Relaxed surfaces of WO4Li2 (P-1)

Miller indices refer to the conventional cell with roughly a = 5.8 Å, b = 5.5 Å, c = 6.7 Å, alpha = 99.3°, beta = 100.9°, gamma = 122.4°. A slab's termination, or an adsorbate's site, needn't be the most stable one. Unless it was free, the lattice is the bulk crystal's, which may come from another functional.

A (2-21) slab (20 Li, 40 O and 10 W atoms), relaxed in r2SCAN:
70
Lattice="5.444 0 0 -2.6756 13.4791 0 0 0 27.4279" pbc="T T F"
Li 0.521 8.776 7.721
O 0.418 4.63 7.912
O 2.358 8.859 7.898
O -0.582 7.318 7.966
Li 0.951 3.054 8.745
W -0.466 5.803 8.88
O -0.485 9.874 8.934
O 3.341 5.17 9.216
W 3.355 9.159 9.31
O 2.262 1.95 9.774
Li 2.414 12.327 9.836
O 0.596 12.736 9.874
Li 3.34 3.526 10.142
O 2.486 10.494 10.188
O -0.233 3.231 10.25
Li 0.49 10.727 10.316
O 0.421 6.075 10.445
O 3.434 7.772 10.419
Li 2.347 6.128 10.651
W 2.338 0.463 10.78
O -1.972 13.266 11.028
O 2.293 4.238 11.639
W 0.61 3.634 11.777
Li -0.674 6.644 12.136
Li 3.108 10.719 12.086
O -0.375 10.782 12.075
O 3.193 0.725 12.316
O 0.79 2.094 12.606
Li 5.053 0.307 12.748
O 2.018 9.248 12.692
O -0.385 4.732 12.764
O 2.94 6.621 12.991
Li 3.166 4.637 13.395
O 2.096 11.822 13.462
W 0.453 11.098 13.637
W 1.953 7.86 13.791
Li 1.915 0.843 14.033
O 0.31 7.136 13.965
O -0.534 12.338 14.437
O 0.023 0.747 14.664
Li 0.029 5.172 14.68
O 0.388 9.711 14.736
O 4.292 3.385 14.822
O 1.888 4.754 15.112
Li -0.702 8.24 15.342
Li -2.364 12.315 15.292
O 2.781 8.177 15.353
W 4.472 1.845 15.651
O 2.788 1.242 15.789
O -1.067 5.693 16.4
W 2.743 5.016 16.648
Li 0.059 12.83 16.777
O -1.028 11.186 17.009
O 1.984 12.884 16.983
Li 1.916 8.232 17.112
O -0.13 2.249 17.177
O -0.081 8.465 17.24
Li 1.741 1.953 17.285
O 1.809 6.223 17.554
Li -0.009 6.631 17.592
O 2.82 3.53 17.654
W -0.949 9.8 18.118
O 1.741 0.309 18.212
O 2.89 9.084 18.494
W -2.572 13.156 18.548
Li 4.13 2.426 18.683
O 4.663 0.85 19.516
O 0.048 10.1 19.53
O 2.988 11.64 19.462
Li 1.884 10.183 19.706
